Relaxed structures: I41/amd YPO4(100) on I41/amd ZrSiO4(100)

1 cell of YPO4(100) on 1 of ZrSiO4(100), with [001] along [001]; the film is strained by −0.5% and −3.7% in the plane and +0.9% along its normal. The learned potential PET-MAD placed the film on the substrate, for up to three pairs of terminations. DFT then relaxed up to 6 Å on each side of the interface, with the rest of the substrate held and the rest of the film rigid, and the same atoms of each slab alone.

The interface (96 O, 12 P, 12 Si, 12 Y and 12 Zr atoms), relaxed in r2SCAN+rVV10:
144
Lattice="5.9897 0 0 0 6.6055 0 0 0 53.76" pbc="T T F"
O 4.749 3.301 7.089
O 5.731 6.604 7.087
O 3.387 1.187 8.133
O 1.107 2.111 8.132
Si 5.958 3.301 8.147
O 1.106 4.492 8.131
O 3.385 5.413 8.13
Si 4.524 6.603 8.147
Zr 3.065 3.301 8.308
Zr 1.425 6.603 8.307
O 4.981 3.302 9.495
O 5.503 6.604 9.494
O 2.592 3.302 10.345
O 1.899 6.604 10.345
Zr 5.971 0 11.558
O 4.055 1.22 11.565
O 0.436 2.082 11.566
Si 1.505 3.302 11.562
Zr 4.512 3.303 11.558
O 0.436 4.522 11.566
O 4.056 5.385 11.566
Si 2.987 6.604 11.561
O 1.922 0 12.78
O 2.571 3.303 12.78
O 5.565 0 13.647
O 4.917 3.303 13.647
Zr 1.497 0 14.865
Si 4.492 0 14.865
O 3.419 1.218 14.865
O 1.073 2.085 14.865
Si 0 3.303 14.865
Zr 2.995 3.303 14.865
O 1.073 4.521 14.865
O 3.419 5.387 14.865
O 5.565 0 16.083
O 4.917 3.303 16.083
O 1.922 0 16.949
O 2.571 3.303 16.949
Zr 0 0 18.167
Si 2.995 0 18.167
O 4.068 1.218 18.167
O 0.424 2.085 18.167
Si 1.497 3.303 18.167
Zr 4.492 3.303 18.167
O 0.424 4.521 18.167
O 4.068 5.387 18.167
O 1.922 0 19.386
O 2.571 3.303 19.386
O 5.565 0 20.252
O 4.917 3.303 20.252
Zr 1.5 0.001 21.465
Si 4.494 0.001 21.47
O 3.424 1.22 21.467
O 1.068 2.085 21.467
Zr 2.993 3.304 21.465
Si 5.988 3.304 21.47
O 1.068 4.523 21.466
O 3.424 5.388 21.467
O 5.565 0.002 22.694
O 4.917 3.305 22.694
O 1.927 0.003 23.536
O 2.565 3.306 23.536
Si 2.982 0.004 24.772
Zr 5.986 0.004 24.767
O 4.069 1.219 24.776
O 0.423 2.092 24.777
Si 1.51 3.307 24.772
Zr 4.496 3.307 24.767
O 0.423 4.522 24.776
O 4.069 5.395 24.777
O 1.884 0.005 25.959
O 2.608 3.308 25.959
O 5.445 0.007 26.925
O 5.037 3.31 26.924
P 4.516 0.008 28.149
O 3.55 1.191 28.149
P 5.966 3.311 28.149
O 0.942 4.494 28.149
Y 1.512 0.008 28.158
O 0.943 2.128 28.151
Y 2.98 3.311 28.158
O 3.549 5.431 28.151
O 5.454 0.009 29.359
O 5.028 3.312 29.359
O 2.037 0.013 30.412
O 2.455 3.315 30.412
P 2.969 0.013 31.623
Y 5.973 0.013 31.618
O 3.944 1.195 31.623
O 0.548 2.133 31.624
P 1.523 3.316 31.623
Y 4.508 3.316 31.618
O 0.547 4.498 31.621
O 3.945 5.436 31.622
O 2.039 0.011 32.839
O 2.453 3.318 32.839
O 5.448 0.013 33.872
O 5.034 3.316 33.873
Y 1.512 0.013 35.085
P 4.518 0.013 35.085
O 3.546 1.195 35.085
O 0.946 2.134 35.085
Y 2.98 3.316 35.085
P 5.964 3.316 35.086
O 0.945 4.498 35.086
O 3.546 5.438 35.086
O 5.448 0.015 36.299
O 5.034 3.314 36.299
O 2.039 0.013 37.333
O 2.453 3.315 37.332
P 2.969 0.013 38.545
Y 5.975 0.013 38.545
O 3.94 1.196 38.546
O 0.551 2.135 38.546
P 1.523 3.316 38.545
Y 4.507 3.316 38.545
O 0.551 4.497 38.545
O 3.941 5.437 38.545
O 2.039 0.011 39.759
O 2.453 3.318 39.759
O 5.448 0.013 40.792
O 5.034 3.316 40.792
Y 1.529 0.014 42.017
P 4.524 0.014 42.007
O 3.554 1.197 42.004
O 0.938 2.133 42.005
Y 2.962 3.317 42.017
P 5.957 3.316 42.008
O 0.936 4.5 42.009
O 3.555 5.436 42.008
O 5.463 0.017 43.218
O 5.017 3.312 43.218
O 2.12 0.016 44.249
O 2.372 3.314 44.249
Y 0.061 0.014 45.41
Y 4.428 3.316 45.412
P 1.513 3.316 45.548
P 2.976 0.013 45.55
O 3.997 1.177 45.568
O 0.493 2.153 45.566
O 0.493 4.479 45.561
O 3.998 5.456 45.561
O 1.983 0.01 46.676
O 2.505 3.318 46.675

The strained slab of I41/amd YPO4(100) alone (48 O, 12 P and 12 Y atoms), relaxed in r2SCAN+rVV10:
72
Lattice="5.9897 0 0 0 6.6055 0 0 0 33.6" pbc="T T F"
O 5.501 0.02 6.94
O 4.98 3.32 6.94
O 3.486 1.182 8.049
O 1.005 2.157 8.049
O 1.005 4.485 8.048
O 3.486 5.46 8.047
P 4.508 0.018 8.066
P 5.974 3.321 8.066
Y 1.434 0.018 8.201
Y 3.058 3.321 8.202
O 5.364 0.018 9.367
O 5.117 3.321 9.367
O 2.02 0.018 10.395
O 2.472 3.321 10.395
P 2.962 0.017 11.607
Y 5.956 0.018 11.601
O 3.931 1.204 11.605
O 0.561 2.135 11.606
P 1.53 3.321 11.607
Y 4.526 3.321 11.601
O 0.56 4.506 11.605
O 3.933 5.438 11.604
O 2.039 0.016 12.823
O 2.453 3.322 12.823
O 5.448 0.017 13.856
O 5.034 3.321 13.857
Y 1.512 0.018 15.069
P 4.518 0.018 15.069
O 3.546 1.199 15.069
O 0.947 2.139 15.069
Y 2.981 3.321 15.069
P 5.964 3.321 15.07
O 0.946 4.503 15.07
O 3.546 5.442 15.07
O 5.448 0.019 16.283
O 5.034 3.319 16.283
O 2.039 0.018 17.317
O 2.454 3.32 17.316
P 2.97 0.018 18.53
Y 5.975 0.018 18.529
O 3.94 1.2 18.53
O 0.551 2.139 18.53
P 1.523 3.321 18.529
Y 4.507 3.321 18.529
O 0.551 4.502 18.529
O 3.942 5.442 18.529
O 2.039 0.016 19.743
O 2.453 3.322 19.743
O 5.448 0.017 20.776
O 5.034 3.321 20.776
Y 1.529 0.019 22.002
P 4.524 0.019 21.991
O 3.554 1.202 21.988
O 0.938 2.138 21.989
Y 2.963 3.321 22.001
P 5.957 3.32 21.993
O 0.936 4.505 21.993
O 3.555 5.441 21.992
O 5.463 0.022 23.202
O 5.017 3.317 23.202
O 2.12 0.021 24.233
O 2.372 3.319 24.233
Y 0.061 0.019 25.395
Y 4.428 3.321 25.396
P 2.977 0.018 25.534
P 1.514 3.321 25.532
O 0.493 4.484 25.546
O 3.998 5.461 25.545
O 3.997 1.182 25.552
O 0.493 2.158 25.55
O 1.984 0.015 26.66
O 2.505 3.323 26.659
